Relaxed point defects in BaMg10Al2 (Fmmm)

Each is one defect in a periodic cell, named by the atoms that it adds and removes. Nearby atoms may have rearranged, and its site needn't be the most stable one. Unless it was free, the lattice is the bulk crystal's, which may come from another functional.

One Ba vacancy (Al8Ba3Mg40), relaxed in r2SCAN:
51
Lattice="11.6981 0 0 5.849 7.2859 -7.2874 -23.3961 0 14.5747" pbc="T T T"
Mg 5.849 2.646 -2.558
Mg 2.92 4.648 -2.536
Mg 8.778 4.648 -2.536
Mg 11.698 2.58 -2.429
Mg 0 5.644 -1.567
Mg 5.849 5.613 -1.576
Mg 2.885 1.634 -1.532
Mg 8.813 1.634 -1.532
Ba 5.849 0 0
Al 4.389 3.622 0
Al 7.309 3.622 0
Al -1.494 3.714 0
Al 1.494 3.714 0
Mg -2.885 1.634 1.532
Mg 2.885 1.634 1.532
Mg -5.849 5.613 1.576
Mg 0 5.644 1.567
Mg 0 2.58 2.429
Mg -2.92 4.648 2.536
Mg 2.92 4.648 2.536
Mg -5.849 2.646 2.558
Mg -4.383 0 3.615
Mg 4.383 0 3.615
Mg -1.465 0 3.667
Mg 1.465 0 3.667
Mg 0 4.64 4.729
Mg -8.769 2.638 4.752
Mg -2.929 2.638 4.752
Mg -5.849 4.706 4.858
Mg -5.849 1.642 5.721
Mg 0 1.673 5.711
Mg -8.734 5.652 5.756
Mg -2.964 5.652 5.756
Ba -8.786 0 7.287
Ba -2.912 0 7.287
Al -7.343 3.572 7.287
Al -4.355 3.572 7.287
Al -13.158 3.664 7.287
Al -10.238 3.664 7.287
Mg -14.662 5.652 8.819
Mg -8.734 5.652 8.819
Mg -5.849 1.642 8.854
Mg -11.698 1.673 8.864
Mg -17.547 4.706 9.716
Mg -14.627 2.638 9.823
Mg -8.769 2.638 9.823
Mg -11.698 4.64 9.845
Mg -13.163 0 10.908
Mg -10.233 0 10.908
Mg -16.081 0 10.96
Mg -7.315 0 10.96

One Mg vacancy (Al8Ba4Mg39), relaxed in r2SCAN:
51
Lattice="11.6981 0 0 5.849 7.2859 -7.2874 -23.3961 0 14.5747" pbc="T T T"
Mg 5.855 2.636 -2.523
Mg 11.702 2.636 -2.536
Mg 8.784 4.626 -2.519
Mg 2.948 4.666 -2.538
Mg 8.773 1.643 -1.555
Mg 2.925 1.662 -1.556
Mg -0.012 5.636 -1.577
Mg 5.901 5.655 -1.614
Ba 5.826 0 0.017
Al -1.462 3.643 0
Al 1.459 3.631 0.01
Al 4.387 3.643 0
Al 7.314 3.655 -0.01
Mg 2.873 1.63 1.614
Mg -2.912 1.65 1.577
Mg -5.849 5.624 1.556
Mg 0 5.643 1.555
Mg -5.872 2.62 2.538
Mg -0.011 2.66 2.519
Mg -2.929 4.65 2.536
Mg 2.918 4.65 2.523
Mg -4.387 0 3.644
Mg -1.312 0 3.584
Mg 4.236 0 3.704
Mg -2.901 2.62 4.749
Mg -8.763 2.66 4.768
Mg -5.845 4.65 4.751
Mg 0.006 4.65 4.764
Mg 0.052 1.63 5.674
Mg -5.861 1.65 5.711
Mg -8.774 5.643 5.732
Mg -2.924 5.624 5.731
Ba -8.77 0 7.326
Ba -2.901 0 7.27
Al -13.16 3.643 7.287
Al -10.233 3.631 7.278
Al -7.311 3.643 7.287
Al -4.39 3.655 7.297
Mg -5.849 1.643 8.843
Mg -11.698 1.662 8.844
Mg -8.761 5.636 8.864
Mg -14.675 5.655 8.901
Mg -14.629 2.636 9.81
Mg -8.778 2.636 9.823
Mg -17.558 4.626 9.806
Mg -11.721 4.666 9.826
Mg -16.085 0 10.931
Mg -13.157 0 10.928
Mg -10.236 0 10.931
Mg -7.315 0 10.934
Ba -11.702 0 14.536

One Al vacancy (Al7Ba4Mg40), relaxed in r2SCAN:
51
Lattice="11.6981 0 0 5.849 7.2859 -7.2874 -23.3961 0 14.5747" pbc="T T T"
Mg 1.462 7.258 -3.611
Mg 5.863 2.631 -2.545
Mg 11.63 2.61 -2.542
Mg 2.993 4.676 -2.542
Mg 8.759 4.655 -2.545
Mg 8.762 1.642 -1.566
Mg 2.902 1.726 -1.553
Mg 0.022 5.56 -1.553
Mg 5.861 5.644 -1.566
Ba 5.811 0.008 0
Al -1.537 3.648 0
Al 4.462 3.638 0
Al 7.311 3.643 0
Ba -2.886 7.278 0
Mg -2.937 1.642 1.566
Mg 2.902 1.726 1.553
Mg -5.837 5.644 1.566
Mg 0.022 5.56 1.553
Mg -5.835 2.631 2.545
Mg -0.068 2.61 2.542
Mg -2.939 4.655 2.545
Mg 2.993 4.676 2.542
Mg -1.462 0 3.644
Mg 1.462 0.028 3.611
Mg 4.387 0 3.644
Mg -10.236 7.258 3.611
Mg -2.914 2.632 4.735
Mg -5.86 4.654 4.735
Mg -8.761 2.635 4.75
Mg -0.013 4.651 4.75
Mg -5.84 1.666 5.715
Mg 0.011 1.659 5.725
Mg -8.784 5.627 5.725
Mg -2.934 5.62 5.715
Ba -2.902 0.071 7.287
Al -13.164 3.641 7.287
Al -10.236 3.643 7.287
Al -7.308 3.645 7.287
Al -4.387 3.643 7.287
Ba -5.872 7.215 7.287
Mg -11.688 1.659 8.85
Mg -5.84 1.666 8.86
Mg -14.632 5.62 8.86
Mg -8.784 5.627 8.85
Mg -14.612 2.632 9.84
Mg -8.761 2.635 9.825
Mg -17.558 4.654 9.84
Mg -11.711 4.651 9.825
Mg -13.16 0 10.931
Mg -7.311 0 10.931
Mg -10.236 0.028 10.964
